Relaxed structures: Pm-3m RbHgF3(100) on Cmcm CsCuO(100)

5 cells of RbHgF3(100) on 2 of CsCuO(100), with [02-1] along [001]; the film is strained by +0.9% and −2.9% in the plane and +1.1% along its normal. The learned potential PET-MAD placed the film on the substrate, for up to three pairs of terminations. DFT then relaxed up to 6 Å on each side of the interface, with the rest of the substrate held and the rest of the film rigid, and the same atoms of each slab alone.

The interface (32 Cs, 32 Cu, 75 F, 25 Hg, 32 O and 25 Rb atoms), relaxed in r2SCAN+rVV10:
221
Lattice="9.8321 0 0 0 10.2176 0 0 0 57.6" pbc="T T F"
Cs 1.233 2.037 6.752
Cs 6.149 2.037 6.752
Cs 3.693 8.2 6.758
Cs 8.609 8.2 6.758
O 3.677 3.778 6.909
O 8.593 3.778 6.909
Cu 2.45 5.121 6.901
Cu 4.91 5.117 6.901
Cu 7.366 5.121 6.901
Cu 9.826 5.117 6.901
O 1.221 6.461 6.908
O 6.137 6.461 6.908
Cu 0 0.002 9.691
Cu 2.457 0.006 9.691
Cu 4.916 0.002 9.691
Cu 7.373 0.006 9.691
O 1.227 1.343 9.684
O 6.143 1.343 9.684
O 3.684 8.884 9.691
O 8.6 8.884 9.691
Cs 3.691 3.24 9.833
Cs 8.607 3.24 9.833
Cs 1.236 6.99 9.836
Cs 6.153 6.99 9.836
Cs 1.229 1.838 12.792
Cs 6.145 1.838 12.792
O 3.687 3.764 12.792
O 8.603 3.764 12.792
Cu 0 5.109 12.792
Cu 2.458 5.109 12.792
Cu 4.916 5.109 12.792
Cu 7.374 5.109 12.792
O 1.229 6.453 12.792
O 6.145 6.453 12.792
Cs 3.687 8.38 12.792
Cs 8.603 8.38 12.792
Cu 0 0 15.795
Cu 2.458 0 15.795
Cu 4.916 0 15.795
Cu 7.374 0 15.795
O 1.229 1.344 15.795
O 6.145 1.344 15.795
Cs 3.687 3.271 15.795
Cs 8.603 3.271 15.795
Cs 1.229 6.947 15.795
Cs 6.145 6.947 15.795
O 3.687 8.873 15.795
O 8.603 8.873 15.795
Cs 1.229 1.838 18.798
Cs 6.145 1.838 18.798
O 3.687 3.764 18.798
O 8.603 3.764 18.798
Cu 0 5.109 18.798
Cu 2.458 5.109 18.798
Cu 4.916 5.109 18.798
Cu 7.374 5.109 18.798
O 1.229 6.453 18.798
O 6.145 6.453 18.798
Cs 3.687 8.38 18.798
Cs 8.603 8.38 18.798
Cu 0 0 21.802
Cu 2.458 0 21.802
Cu 4.916 0 21.802
Cu 7.374 0 21.802
O 1.229 1.344 21.802
O 6.145 1.344 21.802
Cs 3.687 3.271 21.802
Cs 8.603 3.271 21.802
Cs 1.229 6.947 21.802
Cs 6.145 6.947 21.802
O 3.687 8.873 21.802
O 8.603 8.873 21.802
Cs 6.182 1.914 24.7
O 3.691 3.76 24.746
Cu 2.464 5.088 24.719
O 1.248 6.426 24.732
O 8.605 3.777 24.849
Cu 0.009 5.097 24.799
Cu 4.915 5.106 24.773
Cu 7.377 5.111 24.822
O 6.14 6.439 24.789
Cs 8.672 8.306 24.779
Cs 1.092 1.844 24.949
Cs 3.738 8.366 24.889
O 6.084 1.182 27.454
O 8.71 8.967 27.62
Cu 7.393 10.187 27.649
Cs 3.701 3.184 27.693
Cs 1.502 6.75 27.802
Cs 6.327 7.033 27.891
Cu 4.877 10.169 27.92
Cu 0.003 0.082 28.015
O 3.577 8.901 28.124
Cu 2.408 0.077 28.213
O 1.21 1.474 28.22
Cs 8.152 3.279 28.199
F 4.023 5.752 28.911
F 0.222 4.853 29.611
F 7.145 5.313 30.032
Hg 6.992 0.204 30.154
Hg 1.249 2.126 30.285
F 5.691 8.547 30.333
Hg 3.37 8.582 30.311
F 5.995 2.438 30.433
Hg 5.083 4.514 30.405
Hg 9.125 6.601 30.403
F 8.81 1.507 30.55
F 3.125 3.498 30.735
F 1.454 7.384 30.726
F 8.363 8.464 30.962
F 2.429 0.3 31.19
F 1.006 2.611 32.409
F 6.891 0.339 32.463
F 3.562 8.11 32.47
Rb 8.043 3.31 32.595
F 5.387 4.777 32.56
F 9.077 5.94 32.579
Rb 4.305 1.506 32.674
Rb 2.158 5.427 32.66
Rb 0.295 9.645 32.66
Rb 6.298 7.515 32.8
F 2.256 0.332 34.781
Hg 7.172 0.332 34.781
F 9.139 1.354 34.781
Hg 1.273 2.376 34.781
F 6.189 2.376 34.781
F 3.24 3.397 34.781
F 0.29 4.419 34.781
Hg 5.206 4.419 34.781
F 7.172 5.441 34.781
F 4.223 6.463 34.781
Hg 9.139 6.463 34.781
F 1.273 7.484 34.781
Hg 3.24 8.506 34.781
F 8.156 8.506 34.781
F 5.206 9.528 34.781
F 7.172 0.332 37.07
Rb 4.223 1.354 37.07
F 1.273 2.376 37.07
Rb 8.156 3.397 37.07
F 5.206 4.419 37.07
Rb 2.256 5.441 37.07
F 9.139 6.463 37.07
Rb 6.189 7.484 37.07
F 3.24 8.506 37.07
Rb 0.29 9.528 37.07
F 2.256 0.332 39.36
Hg 7.172 0.332 39.36
F 9.139 1.354 39.36
Hg 1.273 2.376 39.36
F 6.189 2.376 39.36
F 3.24 3.397 39.36
F 0.29 4.419 39.36
Hg 5.206 4.419 39.36
F 7.172 5.441 39.36
F 4.223 6.463 39.36
Hg 9.139 6.463 39.36
F 1.273 7.484 39.36
Hg 3.24 8.506 39.36
F 8.156 8.506 39.36
F 5.206 9.528 39.36
F 7.172 0.332 41.65
Rb 4.223 1.354 41.65
F 1.273 2.376 41.65
Rb 8.156 3.397 41.65
F 5.206 4.419 41.65
Rb 2.256 5.441 41.65
F 9.139 6.463 41.65
Rb 6.189 7.484 41.65
F 3.24 8.506 41.65
Rb 0.29 9.528 41.65
F 2.256 0.332 43.94
Hg 7.172 0.332 43.94
F 9.139 1.354 43.94
Hg 1.273 2.376 43.94
F 6.189 2.376 43.94
F 3.24 3.397 43.94
F 0.29 4.419 43.94
Hg 5.206 4.419 43.94
F 7.172 5.441 43.94
F 4.223 6.463 43.94
Hg 9.139 6.463 43.94
F 1.273 7.484 43.94
Hg 3.24 8.506 43.94
F 8.156 8.506 43.94
F 5.206 9.528 43.94
Rb 4.222 1.343 46.139
Rb 8.155 3.387 46.139
Rb 2.255 5.43 46.139
Rb 6.188 7.474 46.139
Rb 0.289 9.518 46.139
F 7.176 0.332 46.219
F 1.277 2.375 46.219
F 5.21 4.419 46.219
F 9.143 6.462 46.219
F 3.243 8.506 46.219
F 2.247 0.322 48.41
F 9.148 1.331 48.376
F 6.18 2.365 48.41
F 3.249 3.374 48.376
F 0.281 4.409 48.41
F 7.182 5.418 48.376
F 4.213 6.452 48.41
F 1.282 7.461 48.376
F 8.146 8.496 48.41
F 5.215 9.505 48.376
Hg 7.17 0.328 48.51
Hg 1.271 2.372 48.51
Hg 5.204 4.415 48.51
Hg 9.137 6.459 48.51
Hg 3.237 8.502 48.51
Rb 4.22 1.343 50.357
Rb 8.153 3.386 50.357
Rb 2.254 5.43 50.357
Rb 6.187 7.473 50.357
Rb 0.287 9.517 50.357
F 7.163 0.33 50.751
F 1.264 2.373 50.751
F 5.197 4.417 50.751
F 9.13 6.46 50.751
F 3.231 8.504 50.751

The strained slab of Pm-3m RbHgF3(100) alone (75 F, 25 Hg and 25 Rb atoms), relaxed in r2SCAN+rVV10:
125
Lattice="9.8321 0 0 0 10.2176 0 0 0 33.6" pbc="T T F"
Hg 7.169 0.326 6.555
F 9.138 1.346 6.581
Hg 1.27 2.37 6.555
F 3.238 3.39 6.581
Hg 5.203 4.413 6.555
F 7.171 5.433 6.581
Hg 9.136 6.457 6.555
F 1.272 7.477 6.581
Hg 3.237 8.5 6.555
F 5.205 9.52 6.581
F 2.254 0.326 6.702
F 6.187 2.369 6.702
F 0.287 4.413 6.702
F 4.22 6.456 6.702
F 8.153 8.5 6.702
F 7.167 0.325 8.83
Rb 4.219 1.352 8.829
F 1.268 2.369 8.83
Rb 8.152 3.396 8.829
F 5.2 4.412 8.83
Rb 2.252 5.439 8.829
F 9.133 6.456 8.83
Rb 6.185 7.483 8.829
F 3.234 8.5 8.83
Rb 0.286 9.526 8.829
F 2.251 0.334 11.106
Hg 7.167 0.334 11.106
F 9.133 1.356 11.106
Hg 1.267 2.378 11.106
F 6.183 2.378 11.106
F 3.234 3.399 11.106
F 0.284 4.421 11.106
Hg 5.2 4.421 11.106
F 7.167 5.443 11.106
F 4.217 6.465 11.106
Hg 9.133 6.465 11.106
F 1.267 7.486 11.106
Hg 3.234 8.508 11.106
F 8.15 8.508 11.106
F 5.2 9.53 11.106
F 7.167 0.334 13.396
Rb 4.217 1.356 13.396
F 1.267 2.378 13.396
Rb 8.15 3.399 13.396
F 5.2 4.421 13.396
Rb 2.251 5.443 13.396
F 9.133 6.465 13.396
Rb 6.183 7.486 13.396
F 3.234 8.508 13.396
Rb 0.284 9.53 13.396
F 2.251 0.334 15.685
Hg 7.167 0.334 15.685
F 9.133 1.356 15.685
Hg 1.267 2.378 15.685
F 6.183 2.378 15.685
F 3.234 3.399 15.685
F 0.284 4.421 15.685
Hg 5.2 4.421 15.685
F 7.167 5.443 15.685
F 4.217 6.465 15.685
Hg 9.133 6.465 15.685
F 1.267 7.486 15.685
Hg 3.234 8.508 15.685
F 8.15 8.508 15.685
F 5.2 9.53 15.685
F 7.167 0.334 17.975
Rb 4.217 1.356 17.975
F 1.267 2.378 17.975
Rb 8.15 3.399 17.975
F 5.2 4.421 17.975
Rb 2.251 5.443 17.975
F 9.133 6.465 17.975
Rb 6.183 7.486 17.975
F 3.234 8.508 17.975
Rb 0.284 9.53 17.975
F 2.251 0.334 20.265
Hg 7.167 0.334 20.265
F 9.133 1.356 20.265
Hg 1.267 2.378 20.265
F 6.183 2.378 20.265
F 3.234 3.399 20.265
F 0.284 4.421 20.265
Hg 5.2 4.421 20.265
F 7.167 5.443 20.265
F 4.217 6.465 20.265
Hg 9.133 6.465 20.265
F 1.267 7.486 20.265
Hg 3.234 8.508 20.265
F 8.15 8.508 20.265
F 5.2 9.53 20.265
F 7.17 0.334 22.544
Rb 4.216 1.345 22.464
F 1.271 2.377 22.544
Rb 8.149 3.389 22.464
F 5.204 4.421 22.544
Rb 2.249 5.432 22.464
F 9.137 6.464 22.544
Rb 6.182 7.476 22.464
F 3.237 8.508 22.544
Rb 0.283 9.519 22.464
F 2.241 0.323 24.735
F 9.142 1.332 24.701
F 6.174 2.367 24.735
F 3.243 3.376 24.701
F 0.275 4.41 24.735
F 7.176 5.42 24.701
F 4.208 6.454 24.735
F 1.277 7.463 24.701
F 8.14 8.498 24.735
F 5.21 9.507 24.701
Hg 7.164 0.33 24.835
Hg 1.265 2.373 24.835
Hg 5.198 4.417 24.835
Hg 9.131 6.46 24.835
Hg 3.232 8.504 24.835
Rb 4.214 1.345 26.683
Rb 8.147 3.388 26.683
Rb 2.248 5.432 26.683
Rb 6.181 7.475 26.683
Rb 0.281 9.519 26.683
F 7.158 0.332 27.077
F 1.258 2.375 27.077
F 5.191 4.419 27.077
F 9.124 6.462 27.077
F 3.225 8.506 27.077

The interface (32 Cs, 32 Cu, 75 F, 25 Hg, 32 O and 25 Rb atoms), relaxed in r2SCAN+rVV10:
221
Lattice="9.8321 0 0 0 10.2176 0 0 0 57.6" pbc="T T F"
Cs 1.233 2.037 6.72
Cs 6.149 2.037 6.72
Cs 3.693 8.2 6.725
Cs 8.609 8.2 6.725
O 3.677 3.778 6.876
O 8.593 3.778 6.876
Cu 2.45 5.121 6.868
Cu 4.91 5.117 6.868
Cu 7.366 5.121 6.868
Cu 9.826 5.117 6.868
O 1.221 6.461 6.875
O 6.137 6.461 6.875
Cu 0 0.002 9.658
Cu 2.457 0.006 9.658
Cu 4.916 0.002 9.658
Cu 7.373 0.006 9.658
O 1.227 1.343 9.652
O 6.143 1.343 9.652
O 3.684 8.884 9.659
O 8.6 8.884 9.659
Cs 3.691 3.24 9.8
Cs 8.607 3.24 9.8
Cs 1.236 6.99 9.803
Cs 6.153 6.99 9.803
Cs 1.229 1.838 12.759
Cs 6.145 1.838 12.759
O 3.687 3.764 12.759
O 8.603 3.764 12.759
Cu 0 5.109 12.759
Cu 2.458 5.109 12.759
Cu 4.916 5.109 12.759
Cu 7.374 5.109 12.759
O 1.229 6.453 12.759
O 6.145 6.453 12.759
Cs 3.687 8.38 12.759
Cs 8.603 8.38 12.759
Cu 0 0 15.762
Cu 2.458 0 15.762
Cu 4.916 0 15.762
Cu 7.374 0 15.762
O 1.229 1.344 15.762
O 6.145 1.344 15.762
Cs 3.687 3.271 15.762
Cs 8.603 3.271 15.762
Cs 1.229 6.947 15.762
Cs 6.145 6.947 15.762
O 3.687 8.873 15.762
O 8.603 8.873 15.762
Cs 1.229 1.838 18.765
Cs 6.145 1.838 18.765
O 3.687 3.764 18.765
O 8.603 3.764 18.765
Cu 0 5.109 18.765
Cu 2.458 5.109 18.765
Cu 4.916 5.109 18.765
Cu 7.374 5.109 18.765
O 1.229 6.453 18.765
O 6.145 6.453 18.765
Cs 3.687 8.38 18.765
Cs 8.603 8.38 18.765
Cu 0 0 21.769
Cu 2.458 0 21.769
Cu 4.916 0 21.769
Cu 7.374 0 21.769
O 1.229 1.344 21.769
O 6.145 1.344 21.769
Cs 3.687 3.271 21.769
Cs 8.603 3.271 21.769
Cs 1.229 6.947 21.769
Cs 6.145 6.947 21.769
O 3.687 8.873 21.769
O 8.603 8.873 21.769
Cu 0.01 5.056 24.729
O 1.233 6.389 24.677
Cs 8.592 8.32 24.749
Cs 1.262 1.828 24.779
Cs 6.13 1.83 24.846
O 3.698 3.743 24.824
O 8.618 3.725 24.803
Cu 2.469 5.069 24.751
Cu 4.931 5.066 24.81
Cu 7.393 5.055 24.802
O 6.169 6.389 24.796
Cs 3.72 8.294 24.786
Cu 2.439 9.987 27.649
O 1.251 1.117 27.651
Cs 1.01 6.895 27.733
O 3.663 8.667 27.75
O 8.48 8.843 27.714
Cu 9.772 10.102 27.676
Cu 7.278 10.18 27.695
O 6.008 1.234 27.75
Cu 4.847 10.051 27.808
Cs 8.86 3.185 27.928
Cs 6.221 6.852 27.882
Cs 3.567 3.205 27.958
F 1.352 4.468 28.946
F 7.481 5.779 30.212
F 5.438 9.367 30.385
F 9.003 1.672 30.461
Rb 6.21 1.989 30.503
Rb 3.667 7.153 30.517
F 0.963 7.881 30.475
Rb 1.767 0.55 30.758
F 4.682 4.455 30.758
Rb 8.101 8.644 30.758
Rb 0.018 4.717 31.179
F 4.031 1.59 32.118
Hg 6.631 5.506 32.368
F 7.495 3.473 32.53
Hg 3.402 3.74 32.485
F 1.276 2.709 32.642
F 2.289 5.72 32.56
F 2.877 8.987 32.637
Hg 5.022 9.673 32.559
Hg 8.993 1.654 32.667
F 5.449 7.328 32.679
Hg 0.978 7.678 32.693
F 7.114 0.296 32.758
F 8.714 6.698 32.852
F 0.091 9.789 33.012
F 3.383 3.609 34.734
F 6.696 5.448 34.733
F 9.001 1.984 34.827
F 1.125 7.314 34.848
F 4.959 9.887 34.78
Rb 2.137 0.685 34.868
Rb 7.903 8.614 34.925
Rb 0.046 4.676 35.038
Rb 3.989 6.635 35.042
Rb 6.073 2.569 35.05
F 6.974 0.537 37.084
F 4.024 1.558 37.084
Hg 8.94 1.558 37.084
F 1.075 2.58 37.084
Hg 3.041 3.602 37.084
F 7.957 3.602 37.084
F 5.008 4.624 37.084
F 2.058 5.645 37.084
Hg 6.974 5.645 37.084
F 8.94 6.667 37.084
Hg 1.075 7.689 37.084
F 5.991 7.689 37.084
F 3.041 8.711 37.084
F 0.091 9.732 37.084
Hg 5.008 9.732 37.084
Rb 2.058 0.537 39.374
F 8.94 1.558 39.374
Rb 5.991 2.58 39.374
F 3.041 3.602 39.374
Rb 0.091 4.624 39.374
F 6.974 5.645 39.374
Rb 4.024 6.667 39.374
F 1.075 7.689 39.374
Rb 7.957 8.711 39.374
F 5.008 9.732 39.374
F 6.974 0.537 41.664
F 4.024 1.558 41.664
Hg 8.94 1.558 41.664
F 1.075 2.58 41.664
Hg 3.041 3.602 41.664
F 7.957 3.602 41.664
F 5.008 4.624 41.664
F 2.058 5.645 41.664
Hg 6.974 5.645 41.664
F 8.94 6.667 41.664
Hg 1.075 7.689 41.664
F 5.991 7.689 41.664
F 3.041 8.711 41.664
F 0.091 9.732 41.664
Hg 5.008 9.732 41.664
Rb 2.058 0.537 43.953
F 8.94 1.558 43.953
Rb 5.991 2.58 43.953
F 3.041 3.602 43.953
Rb 0.091 4.624 43.953
F 6.974 5.645 43.953
Rb 4.024 6.667 43.953
F 1.075 7.689 43.953
Rb 7.957 8.711 43.953
F 5.008 9.732 43.953
F 6.974 0.537 46.243
F 4.024 1.558 46.243
Hg 8.94 1.558 46.243
F 1.075 2.58 46.243
Hg 3.041 3.602 46.243
F 7.957 3.602 46.243
F 5.008 4.624 46.243
F 2.058 5.645 46.243
Hg 6.974 5.645 46.243
F 8.94 6.667 46.243
Hg 1.075 7.689 46.243
F 5.991 7.689 46.243
F 3.041 8.711 46.243
F 0.091 9.732 46.243
Hg 5.008 9.732 46.243
F 8.943 1.548 48.517
F 3.043 3.592 48.517
F 6.976 5.635 48.517
F 1.077 7.679 48.517
F 5.01 9.723 48.517
Rb 2.061 0.527 48.583
Rb 5.994 2.571 48.583
Rb 0.095 4.614 48.583
Rb 4.028 6.658 48.583
Rb 7.96 8.701 48.583
F 4.028 1.548 50.709
F 7.961 3.592 50.709
F 2.062 5.635 50.709
F 5.994 7.679 50.709
F 0.095 9.722 50.709
F 6.979 0.519 50.805
Hg 8.941 1.55 50.828
F 1.08 2.562 50.805
Hg 3.042 3.593 50.828
F 5.012 4.606 50.805
Hg 6.974 5.637 50.828
F 8.945 6.649 50.805
Hg 1.075 7.68 50.828
F 3.046 8.693 50.805
Hg 5.008 9.724 50.828

The strained slab of Pm-3m RbHgF3(100) alone (75 F, 25 Hg and 25 Rb atoms), relaxed in r2SCAN+rVV10:
125
Lattice="9.8321 0 0 0 10.2176 0 0 0 33.6" pbc="T T F"
F 8.94 1.65 6.605
F 3.08 3.553 6.561
F 6.973 5.34 6.633
F 5.442 10.15 6.637
F 0.352 7.247 6.708
Rb 2.057 0.817 6.871
Rb 0.044 4.533 6.919
Rb 4.172 6.289 6.854
Rb 6.106 2.58 6.961
Rb 7.944 8.85 6.985
F 3.045 8.624 7.881
F 5.916 7.612 8.657
Hg 4.917 9.664 8.745
F 0.298 9.813 8.746
Hg 8.909 1.518 8.824
Hg 3.089 3.582 8.804
Hg 7.115 5.681 8.815
Hg 1.118 7.685 8.751
F 1.033 2.698 8.882
F 5.15 4.454 8.887
F 2.207 5.693 8.893
F 3.873 1.443 9.057
F 8.037 3.607 9.078
F 6.972 0.437 9.237
F 8.955 6.765 9.501
F 1.421 7.907 11.007
F 4.81 9.444 11.003
F 9.087 1.465 11.073
Rb 6.005 2.642 11.1
F 3.052 3.662 11.067
Rb 0.15 4.579 11.122
F 6.782 5.615 11.069
Rb 4.054 6.603 11.144
Rb 2.061 0.54 11.168
Rb 7.941 8.752 11.199
F 6.997 0.534 13.32
F 4.047 1.556 13.32
Hg 8.963 1.556 13.32
F 1.098 2.578 13.32
Hg 3.064 3.6 13.32
F 7.98 3.6 13.32
F 5.03 4.621 13.32
F 2.081 5.643 13.32
Hg 6.997 5.643 13.32
F 8.963 6.665 13.32
Hg 1.098 7.687 13.32
F 6.014 7.687 13.32
F 3.064 8.708 13.32
F 0.114 9.73 13.32
Hg 5.03 9.73 13.32
Rb 2.081 0.534 15.61
F 8.963 1.556 15.61
Rb 6.014 2.578 15.61
F 3.064 3.6 15.61
Rb 0.114 4.621 15.61
F 6.997 5.643 15.61
Rb 4.047 6.665 15.61
F 1.098 7.687 15.61
Rb 7.98 8.708 15.61
F 5.03 9.73 15.61
F 6.997 0.534 17.899
F 4.047 1.556 17.899
Hg 8.963 1.556 17.899
F 1.098 2.578 17.899
Hg 3.064 3.6 17.899
F 7.98 3.6 17.899
F 5.03 4.621 17.899
F 2.081 5.643 17.899
Hg 6.997 5.643 17.899
F 8.963 6.665 17.899
Hg 1.098 7.687 17.899
F 6.014 7.687 17.899
F 3.064 8.708 17.899
F 0.114 9.73 17.899
Hg 5.03 9.73 17.899
Rb 2.081 0.534 20.189
F 8.963 1.556 20.189
Rb 6.014 2.578 20.189
F 3.064 3.6 20.189
Rb 0.114 4.621 20.189
F 6.997 5.643 20.189
Rb 4.047 6.665 20.189
F 1.098 7.687 20.189
Rb 7.98 8.708 20.189
F 5.03 9.73 20.189
F 6.997 0.534 22.479
F 4.047 1.556 22.479
Hg 8.963 1.556 22.479
F 1.098 2.578 22.479
Hg 3.064 3.6 22.479
F 7.98 3.6 22.479
F 5.03 4.621 22.479
F 2.081 5.643 22.479
Hg 6.997 5.643 22.479
F 8.963 6.665 22.479
Hg 1.098 7.687 22.479
F 6.014 7.687 22.479
F 3.064 8.708 22.479
F 0.114 9.73 22.479
Hg 5.03 9.73 22.479
Rb 2.084 0.525 24.819
F 8.966 1.546 24.753
Rb 6.017 2.568 24.819
F 3.066 3.59 24.753
Rb 0.118 4.612 24.819
F 6.999 5.633 24.753
Rb 4.051 6.655 24.819
F 1.1 7.677 24.753
Rb 7.983 8.699 24.819
F 5.033 9.72 24.753
F 4.051 1.546 26.945
F 7.984 3.589 26.945
F 2.084 5.633 26.945
F 6.017 7.676 26.945
F 0.118 9.72 26.945
F 7.002 0.517 27.041
F 1.103 2.56 27.041
F 5.035 4.604 27.041
F 8.968 6.647 27.041
F 3.069 8.691 27.041
Hg 8.964 1.547 27.063
Hg 3.064 3.591 27.063
Hg 6.997 5.634 27.063
Hg 1.098 7.678 27.063
Hg 5.031 9.721 27.063
